Relaxed structures from a DFT study of TiI4 adsorbed on bare C54-TiSi2(001)

They can include metastable forms and reference structures, such as a clean host or a free molecule. Learned potentials proposed many of the starting structures, and made any amorphous part.

A slab (4 I, 64 Si and 33 Ti atoms), relaxed in r2SCAN+rVV10 with the first 48 atoms held:
101
Lattice="12.5473 0 0 -1.763 12.492 0 0 0 27" pbc="T T F"
Si 4.962 0.254 5
Ti 2.242 0.781 5
Si 12.07 1.307 5
Si 9.447 1.816 5
Ti 6.727 2.342 5
Si 4.008 2.869 5
Si 1.384 3.377 5
Ti 11.212 3.904 5
Si 8.493 4.43 5
Si 5.869 4.939 5
Ti 3.15 5.465 5
Si 0.43 5.992 5
Si 10.354 6.5 5
Ti 7.635 7.027 5
Si 4.915 7.553 5
Si 2.292 8.062 5
Ti -0.428 8.588 5
Si 9.4 9.115 5
Si 6.776 9.623 5
Ti 4.057 10.15 5
Si 1.337 10.676 5
Si -1.286 11.184 5
Ti 8.542 11.711 5
Si 5.822 12.238 5
Ti 0 0 7.127
Si 9.828 0.527 7.127
Si 7.204 1.035 7.127
Ti 4.485 1.562 7.127
Si 1.765 2.088 7.127
Si 11.689 2.596 7.127
Ti 8.97 3.123 7.127
Si 6.25 3.65 7.127
Si 3.627 4.158 7.127
Ti 0.907 4.684 7.127
Si 10.735 5.211 7.127
Si 8.112 5.719 7.127
Ti 5.392 6.246 7.127
Si 2.673 6.773 7.127
Si 0.049 7.281 7.127
Ti 9.877 7.808 7.127
Si 7.157 8.334 7.127
Si 4.534 8.842 7.127
Ti 1.815 9.369 7.127
Si -0.905 9.896 7.127
Si 9.019 10.404 7.127
Ti 6.299 10.931 7.127
Si 3.58 11.457 7.127
Si 0.956 11.965 7.127
Si 9.888 4.168 9.242
Ti 7.17 4.688 9.249
Si 1.823 5.74 9.246
Si 8.961 6.752 9.246
Ti 3.614 7.805 9.249
Si 0.896 8.324 9.242
Ti 6.274 0 9.32
Si 3.596 0.49 9.256
Si 0.908 1.023 9.299
Ti 10.746 1.567 9.323
Si 8.031 2.127 9.308
Si 5.411 2.608 9.261
Ti 2.712 3.127 9.314
Si -0.001 3.635 9.285
Si 4.453 5.246 9.295
Ti -0.882 6.246 9.288
Si 6.331 7.246 9.295
Si 10.785 8.857 9.285
Ti 8.072 9.365 9.314
Si 5.373 9.884 9.261
Si 2.753 10.365 9.308
Ti 0.038 10.926 9.323
Si 9.876 11.47 9.299
Si 7.188 12.002 9.256
Si 3.215 1.636 11.318
Si 10.239 3.018 11.325
Si 2.192 4.615 11.345
Si 8.592 7.877 11.345
Si 0.546 9.474 11.325
Si 7.569 10.856 11.319
Si 11.244 0.198 11.424
Si 5.777 1.461 11.381
Si 7.627 3.465 11.436
Ti 4.902 3.924 11.396
Si -0.355 4.847 11.386
Ti 9.458 5.459 11.392
Si 6.722 5.912 11.439
Si 4.062 6.581 11.439
Ti 1.326 7.034 11.392
Si 11.139 7.646 11.386
Ti 5.882 8.568 11.396
Si 3.157 9.027 11.436
Si 5.007 11.031 11.381
Si -0.46 12.295 11.423
Ti 8.494 0.808 11.486
Ti 0.492 2.32 11.467
Ti 10.291 10.172 11.467
Ti 2.29 11.684 11.486
Ti 0 0.001 13.536
I 9.662 0.833 14.135
I 1.123 11.66 14.137
I 0.702 2.543 14.249
I 10.081 9.95 14.249

A slab (4 I, 64 Si and 33 Ti atoms), relaxed in rev-vdW-DF2 with the first 48 atoms held:
101
Lattice="12.6175 0 0 -1.7729 12.5619 0 0 0 27.1512" pbc="T T F"
Si 4.99 0.255 5.028
Ti 2.255 0.785 5.028
Si 12.138 1.314 5.028
Si 9.5 1.826 5.028
Ti 6.765 2.355 5.028
Si 4.03 2.885 5.028
Si 1.392 3.396 5.028
Ti 11.275 3.926 5.028
Si 8.541 4.455 5.028
Si 5.902 4.967 5.028
Ti 3.168 5.496 5.028
Si 0.432 6.026 5.028
Si 10.412 6.536 5.028
Ti 7.678 7.066 5.028
Si 4.942 7.595 5.028
Si 2.305 8.107 5.028
Ti -0.43 8.636 5.028
Si 9.453 9.166 5.028
Si 6.814 9.677 5.028
Ti 4.08 10.207 5.028
Si 1.344 10.736 5.028
Si -1.293 11.247 5.028
Ti 8.59 11.777 5.028
Si 5.855 12.306 5.028
Ti 0 0 7.167
Si 9.883 0.53 7.167
Si 7.244 1.041 7.167
Ti 4.51 1.571 7.167
Si 1.775 2.1 7.167
Si 11.755 2.611 7.167
Ti 9.02 3.141 7.167
Si 6.285 3.67 7.167
Si 3.647 4.181 7.167
Ti 0.912 4.71 7.167
Si 10.795 5.24 7.167
Si 8.157 5.751 7.167
Ti 5.422 6.281 7.167
Si 2.688 6.811 7.167
Si 0.049 7.322 7.167
Ti 9.932 7.852 7.167
Si 7.197 8.381 7.167
Si 4.559 8.892 7.167
Ti 1.825 9.421 7.167
Si -0.91 9.951 7.167
Si 9.069 10.462 7.167
Ti 6.334 10.992 7.167
Si 3.6 11.521 7.167
Si 0.961 12.032 7.167
Ti 6.309 0 9.334
Si 3.607 0.513 9.311
Si 0.903 1.034 9.35
Si 8.094 2.099 9.338
Si 5.444 2.59 9.315
Si 9.934 4.186 9.297
Ti 7.211 4.708 9.349
Si 4.497 5.244 9.314
Si 1.829 5.763 9.304
Ti -0.886 6.281 9.308
Si 9.016 6.799 9.304
Si 6.347 7.318 9.314
Ti 3.634 7.854 9.349
Si 0.911 8.376 9.296
Si 5.401 9.972 9.315
Si 2.751 10.463 9.338
Si 9.941 11.528 9.35
Si 7.238 12.049 9.312
Ti 10.812 1.571 9.374
Ti 2.723 3.151 9.353
Si -0.003 3.676 9.351
Si 10.848 8.886 9.351
Ti 8.122 9.411 9.353
Ti 0.033 10.991 9.374
Si 3.219 1.698 11.385
Si 10.331 3.037 11.404
Ti 4.968 3.913 11.423
Si 2.169 4.6 11.421
Ti 9.473 5.482 11.445
Ti 1.372 7.08 11.445
Si 8.676 7.962 11.421
Ti 5.877 8.649 11.423
Si 0.515 9.525 11.404
Si 7.626 10.864 11.385
Si 11.303 0.195 11.488
Ti 8.565 0.773 11.541
Si 5.822 1.384 11.455
Ti 0.475 2.346 11.521
Si 7.728 3.324 11.454
Si -0.4 4.979 11.479
Si 6.711 6.121 11.453
Si 4.134 6.441 11.453
Si 11.245 7.582 11.479
Si 3.117 9.238 11.454
Ti 10.37 10.216 11.521
Si 5.023 11.178 11.455
Ti 2.28 11.789 11.541
Si -0.458 12.367 11.487
Ti 0 0 13.599
I 9.742 0.815 14.184
I 1.103 11.747 14.184
I 0.693 2.555 14.295
I 10.153 10.007 14.295

A slab (4 I, 64 Si and 33 Ti atoms), relaxed in vdW-DF2 with the first 48 atoms held:
101
Lattice="12.8861 0 0 -1.8106 12.8293 0 0 0 27.729" pbc="T T F"
Si 5.096 0.261 5.135
Ti 2.303 0.802 5.135
Si 12.396 1.342 5.135
Si 9.702 1.865 5.135
Ti 6.909 2.405 5.135
Si 4.116 2.946 5.135
Si 1.421 3.468 5.135
Ti 11.515 4.009 5.135
Si 8.722 4.55 5.135
Si 6.028 5.072 5.135
Ti 3.235 5.613 5.135
Si 0.442 6.154 5.135
Si 10.634 6.676 5.135
Ti 7.841 7.217 5.135
Si 5.048 7.757 5.135
Si 2.354 8.28 5.135
Ti -0.44 8.82 5.135
Si 9.654 9.361 5.135
Si 6.959 9.883 5.135
Ti 4.166 10.424 5.135
Si 1.373 10.964 5.135
Si -1.321 11.486 5.135
Ti 8.773 12.027 5.135
Si 5.979 12.568 5.135
Ti 0 0 7.319
Si 10.093 0.541 7.319
Si 7.399 1.063 7.319
Ti 4.606 1.604 7.319
Si 1.813 2.144 7.319
Si 12.005 2.666 7.319
Ti 9.212 3.207 7.319
Si 6.419 3.749 7.319
Si 3.725 4.27 7.319
Ti 0.931 4.811 7.319
Si 11.025 5.352 7.319
Si 8.331 5.873 7.319
Ti 5.538 6.415 7.319
Si 2.745 6.956 7.319
Si 0.05 7.478 7.319
Ti 10.144 8.019 7.319
Si 7.35 8.559 7.319
Si 4.656 9.081 7.319
Ti 1.864 9.622 7.319
Si -0.929 10.163 7.319
Si 9.262 10.685 7.319
Ti 6.469 11.226 7.319
Si 3.677 11.766 7.319
Si 0.982 12.288 7.319
Ti 6.443 0 9.453
Si 3.68 0.53 9.5
Si 0.926 1.041 9.534
Ti 11.072 1.605 9.54
Si 8.258 2.154 9.524
Si 5.629 2.566 9.508
Ti 2.817 3.186 9.515
Si 10.134 4.258 9.452
Si 4.744 5.287 9.503
Si 1.792 5.892 9.477
Ti -0.905 6.415 9.532
Si 9.284 6.937 9.477
Si 6.331 7.543 9.503
Si 0.941 8.572 9.451
Ti 8.258 9.644 9.515
Si 5.446 10.263 9.508
Si 2.817 10.675 9.524
Ti 0.003 11.225 9.54
Si 10.149 11.788 9.535
Si 7.396 12.3 9.5
Si 0.089 3.753 9.583
Ti 7.386 4.816 9.597
Ti 3.689 8.014 9.598
Si 10.986 9.077 9.583
Si 3.25 5.486 11.397
Si 7.825 7.344 11.397
Si 3.254 1.73 11.58
Si 10.751 3.225 11.559
Ti 5.186 3.831 11.631
Ti 9.756 5.594 11.63
Ti 1.319 7.235 11.63
Ti 5.888 8.998 11.631
Si 0.324 9.604 11.559
Si 7.821 11.099 11.58
Si 11.527 0.173 11.689
Si 8.217 3.35 11.722
Si -0.145 4.989 11.696
Si 11.219 7.84 11.696
Si 2.858 9.479 11.722
Si -0.453 12.656 11.688
Ti 8.791 0.804 11.756
Si 5.928 1.169 11.759
Ti 0.456 2.333 11.751
Ti 10.618 10.497 11.752
Si 5.147 11.661 11.759
Ti 2.283 12.025 11.756
Si 7.181 5.28 12.544
Si 3.894 7.549 12.544
Ti 0 -0.001 13.837
I 9.854 0.875 14.527
I 1.217 11.953 14.527
I 0.747 2.583 14.605
I 10.328 10.245 14.606

A slab (4 I, 64 Si and 33 Ti atoms), relaxed in optB88-vdW with the first 48 atoms held:
101
Lattice="12.6778 0 0 -1.7814 12.6219 0 0 0 27.2808" pbc="T T F"
Si 5.014 0.257 5.052
Ti 2.265 0.789 5.052
Si 12.195 1.321 5.052
Si 9.545 1.835 5.052
Ti 6.797 2.366 5.052
Si 4.05 2.899 5.052
Si 1.398 3.412 5.052
Ti 11.329 3.945 5.052
Si 8.581 4.476 5.052
Si 5.93 4.99 5.052
Ti 3.183 5.522 5.052
Si 0.434 6.054 5.052
Si 10.462 6.568 5.052
Ti 7.714 7.1 5.052
Si 4.966 7.632 5.052
Si 2.316 8.146 5.052
Ti -0.433 8.677 5.052
Si 9.498 9.21 5.052
Si 6.847 9.723 5.052
Ti 4.099 10.256 5.052
Si 1.351 10.787 5.052
Si -1.299 11.3 5.052
Ti 8.631 11.833 5.052
Si 5.883 12.365 5.052
Ti 0 0 7.201
Si 9.93 0.532 7.201
Si 7.279 1.046 7.201
Ti 4.532 1.578 7.201
Si 1.783 2.11 7.201
Si 11.811 2.623 7.201
Ti 9.063 3.156 7.201
Si 6.315 3.688 7.201
Si 3.665 4.201 7.201
Ti 0.916 4.733 7.201
Si 10.847 5.265 7.201
Si 8.196 5.779 7.201
Ti 5.448 6.311 7.201
Si 2.701 6.843 7.201
Si 0.049 7.357 7.201
Ti 9.98 7.889 7.201
Si 7.231 8.421 7.201
Si 4.581 8.934 7.201
Ti 1.834 9.466 7.201
Si -0.914 9.999 7.201
Si 9.113 10.512 7.201
Ti 6.364 11.045 7.201
Si 3.617 11.576 7.201
Si 0.966 12.089 7.201
Si 3.645 0.501 9.348
Si 9.982 4.204 9.331
Ti 7.247 4.733 9.338
Si 1.832 5.791 9.337
Si 9.065 6.831 9.338
Ti 3.649 7.889 9.338
Si 0.914 8.418 9.33
Si 7.251 12.121 9.348
Ti 6.339 0 9.415
Si 0.907 1.029 9.386
Ti 10.854 1.583 9.414
Si 8.118 2.147 9.397
Si 5.462 2.631 9.353
Ti 2.742 3.158 9.406
Si 0.013 3.669 9.375
Si 4.51 5.306 9.391
Ti -0.891 6.311 9.39
Si 6.387 7.316 9.391
Si 10.883 8.953 9.375
Ti 8.154 9.464 9.406
Si 5.434 9.992 9.353
Si 2.778 10.475 9.397
Ti 0.042 11.039 9.414
Si 9.989 11.593 9.386
Si 3.241 1.65 11.43
Si 10.367 3.059 11.44
Si 0.53 9.563 11.441
Si 7.656 10.973 11.43
Si 11.359 0.211 11.526
Si 5.822 1.479 11.498
Si 7.732 3.485 11.546
Ti 4.954 3.962 11.482
Si 2.243 4.671 11.464
Si -0.327 4.879 11.495
Ti 9.567 5.518 11.472
Ti 1.33 7.104 11.472
Si 11.223 7.744 11.495
Si 8.654 7.951 11.465
Ti 5.942 8.66 11.482
Si 3.165 9.137 11.546
Si 5.074 11.143 11.498
Si -0.463 12.412 11.526
Ti 8.588 0.812 11.571
Ti 0.504 2.337 11.556
Si 6.797 5.94 11.569
Si 4.099 6.682 11.569
Ti 10.392 10.285 11.556
Ti 2.308 11.81 11.572
Ti 0 0.001 13.64
I 9.774 0.862 14.231
I 1.123 11.762 14.233
I 0.725 2.55 14.349
I 10.171 10.073 14.349

The free adsorbate (4 I and 1 Ti atoms), relaxed in optB88-vdW:
5
pbc="F F F"
Ti 0 0 0
I -2.45 -0.703 0.133
I 0.737 0.949 2.252
I 0.277 1.782 -1.806
I 1.437 -2.029 -0.579

A slab (64 Si and 32 Ti atoms), relaxed in vdW-DF2 with the first 48 atoms held:
96
Lattice="12.8861 0 0 -1.8106 12.8293 0 0 0 27.729" pbc="T T F"
Si 5.096 0.261 5.135
Ti 2.303 0.802 5.135
Si 12.396 1.342 5.135
Si 9.702 1.865 5.135
Ti 6.909 2.405 5.135
Si 4.116 2.946 5.135
Si 1.421 3.468 5.135
Ti 11.515 4.009 5.135
Si 8.722 4.55 5.135
Si 6.028 5.072 5.135
Ti 3.235 5.613 5.135
Si 0.442 6.154 5.135
Si 10.634 6.676 5.135
Ti 7.841 7.217 5.135
Si 5.048 7.757 5.135
Si 2.354 8.28 5.135
Ti -0.44 8.82 5.135
Si 9.654 9.361 5.135
Si 6.959 9.883 5.135
Ti 4.166 10.424 5.135
Si 1.373 10.964 5.135
Si -1.321 11.486 5.135
Ti 8.773 12.027 5.135
Si 5.979 12.568 5.135
Ti 0 0 7.319
Si 10.093 0.541 7.319
Si 7.399 1.063 7.319
Ti 4.606 1.604 7.319
Si 1.813 2.144 7.319
Si 12.005 2.666 7.319
Ti 9.212 3.207 7.319
Si 6.419 3.749 7.319
Si 3.725 4.27 7.319
Ti 0.931 4.811 7.319
Si 11.025 5.352 7.319
Si 8.331 5.873 7.319
Ti 5.538 6.415 7.319
Si 2.745 6.956 7.319
Si 0.05 7.478 7.319
Ti 10.144 8.019 7.319
Si 7.35 8.559 7.319
Si 4.656 9.081 7.319
Ti 1.864 9.622 7.319
Si -0.929 10.163 7.319
Si 9.262 10.685 7.319
Ti 6.469 11.226 7.319
Si 3.677 11.766 7.319
Si 0.982 12.288 7.319
Ti 6.443 0 9.48
Si 3.682 0.572 9.517
Si 0.939 1.042 9.483
Ti 11.073 1.618 9.537
Si 8.249 2.195 9.515
Si 5.627 2.586 9.486
Ti 2.797 3.184 9.54
Si 10.137 4.27 9.464
Si 4.744 5.28 9.503
Si 1.817 5.873 9.479
Si 9.259 6.957 9.479
Si 6.331 7.549 9.503
Si 0.938 8.56 9.464
Ti 8.278 9.646 9.54
Si 5.448 10.244 9.486
Si 2.827 10.634 9.515
Ti 0.003 11.211 9.537
Si 10.137 11.787 9.484
Si 7.393 12.258 9.518
Si 0.071 3.799 9.56
Ti 7.385 4.833 9.613
Ti -0.905 6.415 9.588
Ti 3.69 7.997 9.613
Si 11.004 9.031 9.56
Si 3.297 5.494 11.405
Si 7.778 7.336 11.405
Si 11.531 0.12 11.641
Ti 8.811 0.844 11.589
Ti 0.369 2.313 11.613
Si 10.728 3.249 11.612
Ti 5.213 3.795 11.633
Ti 9.745 5.625 11.613
Ti 1.329 7.204 11.613
Ti 5.862 9.034 11.633
Si 0.347 9.58 11.612
Ti 10.705 10.517 11.614
Ti 2.263 11.986 11.588
Si -0.457 12.71 11.641
Si 3.202 1.726 11.667
Si 7.872 11.103 11.667
Si 8.269 3.354 11.816
Si -0.118 4.916 11.754
Si 11.193 7.914 11.753
Si 2.806 9.475 11.816
Si 5.894 1.088 11.88
Si 5.181 11.742 11.88
Si 7.175 5.264 12.554
Si 3.9 7.566 12.554
